Relaxed structures: P63/mmc SrCuAs(0001) on P63/mmc MoSe2(0001)

4 cells of SrCuAs(0001) on 7 of MoSe2(0001), with [1-210] along [5-4-10]; the film is strained by +3.2% and +3.2% in the plane and −2.0% along its normal. The learned potential PET-MAD placed the film on the substrate, for up to three pairs of terminations. DFT then relaxed up to 6 Å on each side of the interface, with the rest of the substrate held and the rest of the film rigid, and the same atoms of each slab alone.

The interface (24 As, 24 Cu, 28 Mo, 56 Se and 24 Sr atoms), relaxed in r2SCAN+rVV10:
156
Lattice="-1.655 8.5995 0 -6.6199 -5.733 0 0 0 64" pbc="T T F"
Se -6.615 -1.911 7.03
Se -3.305 -1.911 7.03
Se -4.96 0.955 7.03
Se -1.65 0.955 7.03
Se -6.615 3.822 7.03
Se -3.305 3.822 7.03
Se -1.65 6.688 7.03
Mo -6.617 -3.823 8.684
Mo -4.962 -0.956 8.684
Mo -1.652 -0.956 8.684
Mo -6.617 1.91 8.684
Mo -3.307 1.91 8.684
Mo -4.962 4.777 8.684
Mo -1.652 4.777 8.684
Se -6.617 -1.912 10.333
Se -3.307 -1.912 10.333
Se -4.962 0.954 10.333
Se -1.653 0.954 10.333
Se -6.617 3.821 10.333
Se -3.308 3.821 10.333
Se -1.653 6.687 10.333
Se -6.62 -3.822 13.618
Se -4.965 -0.955 13.618
Se -1.655 -0.956 13.618
Se -6.62 1.911 13.618
Se -3.31 1.911 13.618
Se -4.965 4.777 13.618
Se -1.655 4.777 13.618
Mo -6.62 -1.911 15.277
Mo -3.31 -1.911 15.277
Mo -4.965 0.956 15.277
Mo -1.655 0.955 15.277
Mo -6.62 3.822 15.277
Mo -3.31 3.822 15.277
Mo -1.655 6.689 15.277
Se -6.62 -3.822 16.937
Se -4.965 -0.955 16.937
Se -1.655 -0.956 16.937
Se -6.62 1.911 16.937
Se -3.31 1.911 16.937
Se -4.965 4.777 16.937
Se -1.655 4.777 16.937
Se -6.62 -1.911 20.181
Se -3.31 -1.911 20.181
Se -4.965 0.956 20.181
Se -1.655 0.955 20.181
Se -6.62 3.822 20.181
Se -3.31 3.822 20.181
Se -1.655 6.689 20.181
Mo -6.62 -3.822 21.84
Mo -4.965 -0.955 21.84
Mo -1.655 -0.956 21.84
Mo -6.62 1.911 21.84
Mo -3.31 1.911 21.84
Mo -4.965 4.777 21.84
Mo -1.655 4.777 21.84
Se -6.62 -1.911 23.5
Se -3.31 -1.911 23.5
Se -4.965 0.956 23.5
Se -1.655 0.955 23.5
Se -6.62 3.822 23.5
Se -3.31 3.822 23.5
Se -1.655 6.689 23.5
Se -6.564 -3.802 26.733
Se -1.611 -0.962 26.728
Se -4.929 -0.939 26.74
Se -6.569 1.921 26.746
Se -3.265 1.928 26.741
Se -4.926 4.787 26.714
Se -1.604 4.794 26.723
Mo -6.592 -1.887 28.403
Mo -3.284 -1.925 28.387
Mo -4.916 0.961 28.403
Mo -1.589 0.956 28.372
Mo -6.559 3.845 28.394
Mo -3.268 3.872 28.387
Mo -1.606 6.678 28.394
Se -6.57 -3.809 30.045
Se -1.639 -0.965 30.009
Se -3.22 1.949 30.007
Se -4.921 -0.959 30.06
Se -6.576 1.935 30.06
Se -4.919 4.788 30.07
Se -1.617 4.794 30.073
Sr -4.596 1.131 32.639
Sr -0.305 -0.155 32.665
Cu -5.383 -1.326 34.423
Cu -2.91 5.849 34.373
As -2.859 -0.74 34.452
As -7.031 0.69 34.498
Cu -2.059 1.647 34.536
As -3.706 3.539 34.519
As -6.182 -3.611 34.597
Cu -6.164 3.08 34.575
Sr -3.684 -3.128 36.537
Sr -1.229 4.036 36.539
Sr -0.404 -0.288 36.616
Sr -4.532 1.14 36.608
Cu -6.189 -3.629 38.688
As -5.361 -1.24 38.688
Cu -2.879 -0.762 38.688
Cu -7.016 0.671 38.688
As -2.051 1.627 38.688
As -6.189 3.06 38.688
Cu -3.707 3.538 38.688
As -2.879 5.926 38.688
Sr -3.706 -3.151 40.772
Sr -0.396 -0.284 40.772
Sr -4.534 1.149 40.772
Sr -1.224 4.016 40.772
As -6.189 -3.629 42.857
Cu -5.361 -1.24 42.857
As -2.879 -0.762 42.857
As -7.016 0.671 42.857
Cu -2.051 1.627 42.857
Cu -6.189 3.06 42.857
As -3.707 3.538 42.857
Cu -2.879 5.926 42.857
Sr -3.706 -3.151 44.941
Sr -0.396 -0.284 44.941
Sr -4.534 1.149 44.941
Sr -1.224 4.016 44.941
Cu -6.189 -3.629 47.026
As -5.361 -1.24 47.026
Cu -2.879 -0.762 47.026
Cu -7.016 0.671 47.026
As -2.051 1.627 47.026
As -6.189 3.06 47.026
Cu -3.707 3.538 47.026
As -2.879 5.926 47.026
Sr -3.706 -3.151 49.111
Sr -0.396 -0.284 49.111
Sr -4.534 1.149 49.111
Sr -1.224 4.016 49.111
As -6.189 -3.629 51.195
Cu -5.361 -1.24 51.195
As -2.879 -0.762 51.195
As -7.016 0.671 51.195
Cu -2.051 1.627 51.195
Cu -6.189 3.06 51.195
As -3.707 3.538 51.195
Cu -2.879 5.926 51.195
Sr -3.705 -3.139 53.228
Sr -1.222 4.027 53.228
Sr -0.403 -0.3 53.294
Sr -4.541 1.133 53.294
Cu -6.22 -3.714 55.252
As -2.052 1.633 55.276
As -6.19 3.066 55.276
Cu -3.737 3.452 55.252
As -5.353 -1.205 55.423
Cu -2.843 -0.667 55.409
Cu -6.981 0.767 55.409
As -2.871 5.961 55.423
Sr -3.731 -3.204 57.009
Sr -1.249 3.962 57.009

The strained slab of P63/mmc SrCuAs(0001) alone (24 As, 24 Cu and 24 Sr atoms), relaxed in r2SCAN+rVV10:
72
Lattice="-1.655 8.5995 0 -6.6199 -5.733 0 0 0 38.4" pbc="T T F"
Sr -0.359 -0.214 7.126
Sr -4.497 1.219 7.126
Cu -5.372 -1.312 8.701
As -2.87 -0.776 8.701
As -7.008 0.658 8.702
Cu -2.89 5.856 8.701
As -6.17 -3.614 8.842
Cu -2.004 1.724 8.84
Cu -6.142 3.156 8.841
As -3.688 3.553 8.842
Sr -3.684 -3.125 10.831
Sr -1.201 4.042 10.831
Sr -0.381 -0.279 10.905
Sr -4.519 1.154 10.905
Cu -6.172 -3.619 12.948
As -5.345 -1.23 12.948
Cu -2.862 -0.752 12.948
Cu -6.999 0.681 12.948
As -2.035 1.636 12.948
As -6.172 3.07 12.948
Cu -3.69 3.547 12.948
As -2.862 5.936 12.948
Sr -3.69 -3.141 15.032
Sr -0.38 -0.275 15.032
Sr -4.517 1.159 15.032
Sr -1.207 4.025 15.032
As -6.172 -3.619 17.117
Cu -5.345 -1.23 17.117
As -2.862 -0.752 17.117
As -6.999 0.681 17.117
Cu -2.035 1.636 17.117
Cu -6.172 3.07 17.117
As -3.69 3.547 17.117
Cu -2.862 5.936 17.117
Sr -3.69 -3.141 19.202
Sr -0.38 -0.275 19.202
Sr -4.517 1.159 19.202
Sr -1.207 4.025 19.202
Cu -6.172 -3.619 21.286
As -5.345 -1.23 21.286
Cu -2.862 -0.752 21.286
Cu -6.999 0.681 21.286
As -2.035 1.636 21.286
As -6.172 3.07 21.286
Cu -3.69 3.547 21.286
As -2.862 5.936 21.286
Sr -3.69 -3.141 23.371
Sr -0.38 -0.275 23.371
Sr -4.517 1.159 23.371
Sr -1.207 4.025 23.371
As -6.172 -3.619 25.456
Cu -5.345 -1.23 25.456
As -2.862 -0.752 25.456
As -6.999 0.681 25.456
Cu -2.035 1.636 25.456
Cu -6.172 3.07 25.456
As -3.69 3.547 25.456
Cu -2.862 5.936 25.456
Sr -3.688 -3.129 27.488
Sr -1.205 4.037 27.488
Sr -0.386 -0.29 27.555
Sr -4.524 1.143 27.555
Cu -6.203 -3.704 29.512
As -2.035 1.643 29.537
As -6.173 3.076 29.537
Cu -3.72 3.462 29.512
As -5.336 -1.195 29.683
Cu -2.826 -0.657 29.669
Cu -6.964 0.776 29.669
As -2.854 5.971 29.683
Sr -3.714 -3.195 31.269
Sr -1.232 3.972 31.269
